Relaxed structures: P-6m2 WC(10-10) on I-42m Cu2CdSiTe4(001)

9 cells of WC(10-10) on 2 of Cu2CdSiTe4(001), with [0001] along [110]; the film is strained by +1.8% and −0.7% in the plane and −0.3% along its normal. The learned potential PET-MAD placed the film on the substrate, for up to three pairs of terminations. DFT then relaxed up to 6 Å on each side of the interface, with the rest of the substrate held and the rest of the film rigid, and the same atoms of each slab alone.

The interface (45 C, 8 Cd, 16 Cu, 8 Si, 32 Te and 45 W atoms), relaxed in r2SCAN+rVV10:
154
Lattice="6.1193 6.1193 0 -6.1193 6.1193 0 0 0 48" pbc="T T F"
Te -1.181 1.543 6.748
Te 1.202 4.6 6.744
Cu -3.065 6.151 6.74
Cu 3.054 6.152 6.74
Te -1.181 7.663 6.748
Te 1.202 10.719 6.744
Cd 3.054 3.055 8.285
Cd 3.054 9.174 8.285
Si -0.002 0.001 8.38
Si -0.002 6.121 8.38
Te -1.428 4.713 9.949
Te 4.691 4.713 9.949
Te -4.696 7.525 9.954
Te 1.423 7.525 9.954
Cu 0 3.06 11.302
Cu -3.06 6.119 11.302
Cu 3.06 6.119 11.302
Cu 0 9.179 11.302
Te -1.655 1.655 12.658
Te -4.465 4.465 12.658
Te 1.655 4.465 12.658
Te -1.655 7.774 12.658
Cd 0 0 14.249
Si -3.06 3.06 14.249
Si 3.06 3.06 14.249
Cd 0 6.119 14.249
Te 1.655 1.655 15.84
Te -1.655 4.465 15.84
Te 4.465 4.465 15.84
Te 1.655 7.774 15.84
Cu 0 3.06 17.196
Cu -3.06 6.119 17.196
Cu 3.06 6.119 17.196
Cu 0 9.179 17.196
Te -1.405 1.405 18.552
Te -4.714 4.714 18.552
Te 1.405 4.714 18.552
Te -1.405 7.524 18.552
Si 0 0 20.143
Cd -3.06 3.06 20.143
Cd 3.06 3.06 20.143
Si 0 6.119 20.143
Te 1.405 1.405 21.734
Te -1.405 4.714 21.734
Te 4.714 4.714 21.734
Te 1.405 7.524 21.734
Cu 0 3.06 23.09
Cu -3.06 6.119 23.09
Cu 3.06 6.119 23.09
Cu 0 9.179 23.09
Te -4.49 4.499 24.45
Te -1.629 7.74 24.449
Te 1.651 4.482 24.459
Te 4.469 7.756 24.459
Si -3.052 3.095 26.014
Si -3.065 9.145 26.014
Cd 0.012 0.028 26.139
Cd -0.012 6.093 26.137
Te 4.387 4.472 27.646
Te 1.735 7.767 27.643
Te -1.743 4.488 27.683
Te -4.373 7.751 27.683
Cu 0.007 3.065 28.962
Cu 0.007 9.183 28.97
C -0.999 2.04 30.521
C 1.015 4.091 30.52
C 0.978 8.201 30.54
C -0.961 10.169 30.54
C 3.068 6.126 30.622
C -3.066 4.082 30.66
C -5.077 6.119 30.651
C -1.025 6.132 30.65
C -3.037 8.169 30.66
W 1.025 2.042 31.237
W -1.008 4.09 31.236
W 3.062 4.089 31.211
W 1.026 6.116 31.212
W 5.111 6.135 31.212
W 3.074 8.162 31.212
W -3.051 6.126 31.271
W -1.027 8.146 31.282
W 1.044 10.224 31.282
C 0.005 1.028 32.93
C -2.029 3.06 32.925
C 2.046 3.072 32.925
C 0.011 5.104 32.93
C 4.089 5.1 32.913
C 2.047 7.152 32.913
C -4.066 5.11 32.975
C -2.037 7.141 32.975
C 0.008 9.185 32.961
W 0.008 3.066 33.758
W -2.031 5.105 33.773
W 2.048 5.107 33.751
W -4.072 7.146 33.773
W 0.011 7.145 33.767
W 4.087 7.145 33.751
W -2.031 9.188 33.767
W 2.048 9.183 33.767
W 0.006 11.225 33.767
C -1.013 2.046 35.441
C -3.053 4.086 35.441
C 1.027 4.086 35.441
C -5.092 6.126 35.441
C -1.013 6.126 35.441
C 3.067 6.126 35.441
C -3.053 8.165 35.441
C 1.027 8.165 35.441
C -1.013 10.205 35.441
W 1.03 2.046 36.278
W -1.01 4.086 36.278
W 3.07 4.086 36.278
W -3.05 6.126 36.278
W 1.03 6.126 36.278
W 5.109 6.126 36.278
W -1.01 8.165 36.278
W 3.07 8.165 36.278
W 1.03 10.205 36.278
C 0.011 1.026 37.943
C -2.029 3.066 37.943
C 2.05 3.066 37.943
C -4.069 5.106 37.943
C 0.01 5.106 37.943
C 4.09 5.106 37.943
C -2.029 7.145 37.943
C 2.05 7.145 37.943
C 0.01 9.185 37.943
W 0.01 3.067 38.797
W -2.03 5.106 38.797
W 2.05 5.106 38.797
W -4.07 7.146 38.797
W 0.01 7.146 38.797
W 4.089 7.146 38.797
W -2.03 9.186 38.797
W 2.05 9.186 38.797
W 0.01 11.226 38.797
C -1.009 2.045 40.501
C -3.049 4.085 40.501
C 1.031 4.085 40.501
C -5.089 6.125 40.501
C -1.009 6.125 40.501
C 3.07 6.125 40.501
C -3.049 8.164 40.501
C 1.031 8.164 40.501
C -1.009 10.204 40.501
W 1.03 2.046 41.218
W -1.01 4.085 41.218
W 3.07 4.085 41.218
W -3.05 6.125 41.218
W 1.03 6.125 41.218
W 5.109 6.125 41.218
W -1.01 8.165 41.218
W 3.07 8.165 41.218
W 1.03 10.205 41.218

The strained slab of P-6m2 WC(10-10) alone (45 C and 45 W atoms), relaxed in r2SCAN+rVV10:
90
Lattice="6.1193 6.1193 0 -6.1193 6.1193 0 0 0 24" pbc="T T F"
C -1.014 2.048 6.711
C -3.054 4.088 6.711
C 1.026 4.088 6.711
C -5.093 6.128 6.712
C -1.014 6.128 6.711
C 3.066 6.128 6.711
C -3.054 8.168 6.711
C 1.026 8.168 6.711
C -1.014 10.208 6.711
W 1.026 2.049 7.311
W -1.014 4.088 7.311
W 3.066 4.088 7.311
W -3.054 6.128 7.311
W 1.026 6.128 7.311
W 5.105 6.128 7.311
W -1.014 8.168 7.311
W 3.066 8.168 7.311
W 1.026 10.208 7.311
C 0.006 1.029 9.016
C -2.034 3.068 9.016
C 2.045 3.068 9.016
C -4.074 5.108 9.016
C 0.006 5.108 9.016
C 4.085 5.108 9.016
C -2.034 7.148 9.016
C 2.045 7.148 9.016
C 0.006 9.188 9.016
W 0.006 3.068 9.838
W -2.034 5.108 9.838
W 2.045 5.108 9.838
W -4.074 7.148 9.838
W 0.006 7.148 9.838
W 4.085 7.148 9.838
W -2.034 9.188 9.838
W 2.045 9.188 9.838
W 0.006 11.227 9.838
C -1.015 2.048 11.513
C -3.055 4.088 11.513
C 1.024 4.088 11.513
C -5.095 6.128 11.513
C -1.015 6.128 11.513
C 3.064 6.128 11.513
C -3.055 8.168 11.513
C 1.024 8.168 11.513
C -1.015 10.207 11.513
W 1.027 2.049 12.349
W -1.012 4.088 12.349
W 3.067 4.088 12.349
W -3.052 6.128 12.349
W 1.027 6.128 12.349
W 5.107 6.128 12.349
W -1.012 8.168 12.349
W 3.067 8.168 12.349
W 1.027 10.208 12.349
C 0.008 1.028 14.015
C -2.032 3.068 14.015
C 2.048 3.068 14.015
C -4.072 5.108 14.015
C 0.008 5.108 14.015
C 4.087 5.108 14.015
C -2.032 7.148 14.015
C 2.048 7.148 14.015
C 0.008 9.187 14.015
W 0.007 3.069 14.868
W -2.032 5.109 14.868
W 2.047 5.109 14.868
W -4.072 7.149 14.868
W 0.007 7.149 14.868
W 4.087 7.149 14.868
W -2.032 9.188 14.868
W 2.047 9.188 14.868
W 0.007 11.228 14.868
C -1.012 2.048 16.572
C -3.052 4.087 16.572
C 1.028 4.087 16.572
C -5.091 6.127 16.572
C -1.012 6.127 16.572
C 3.068 6.127 16.572
C -3.052 8.167 16.572
C 1.028 8.167 16.572
C -1.012 10.207 16.572
W 1.027 2.048 17.29
W -1.012 4.088 17.29
W 3.067 4.088 17.29
W -3.052 6.127 17.29
W 1.027 6.127 17.29
W 5.107 6.127 17.29
W -1.012 8.167 17.29
W 3.067 8.167 17.29
W 1.027 10.207 17.29
